Relaxed crystal structures

LiClO4·3H2O (P63mc), relaxed in r2SCAN+D4:
{"group": "P6_3mc", "cell": {"a": 7.588, "c": 5.308}, "sites": [["Li", "2a", 0, 0, 0], ["H", "12d", 0.0652, 0.3335, 0.2562], ["Cl", "2b", "1/3", "2/3", 0.7233], ["O", "2b", "1/3", "2/3", 0.4519], ["O", "6c", 0.1223, 0.8777, 0.2498], ["O", "6c", 0.4372, 0.5628, 0.8172]]}

LiOH (R3m), relaxed in r2SCAN+D4:
{"group": "R3m", "cell": {"a": 3.391, "c": 6.793}, "sites": [["Li", "3a", 0, 0, 0], ["O", "3a", 0, 0, 0.2848], ["H", "3a", 0, 0, 0.4272]]}

LiOH·2H2O (Pm), relaxed in r2SCAN+D4:
{"group": "Pm", "cell": {"a": 3.144, "b": 3.827, "c": 6.143, "beta": 105.96}, "sites": [["Li", "1a", 0, 0, 0], ["O", "1b", 1.0088, 0.5, 0.8727], ["H", "1b", 0.3287, 0.5, 0.9271], ["O", "1a", 0.5972, 0, 0.1849], ["H", "2c", 0.705, 0.2034, 0.2928], ["O", "1b", 0.9038, 0.5, 0.4605], ["H", "1b", 0.2069, 0.5, 0.4536], ["H", "1b", 0.9516, 0.5, 0.6895]]}

LiCl·H2O (Pmma), relaxed in r2SCAN+D4:
{"group": "Pmma", "cell": {"a": 5.774, "b": 3.796, "c": 5.02}, "sites": [["Li", "2a", 0, 0, 0], ["O", "2e", 0.25, 0, 0.2775], ["Cl", "2f", 0.25, 0.5, 0.7732], ["H", "4k", 0.25, 0.1992, 0.4006]]}
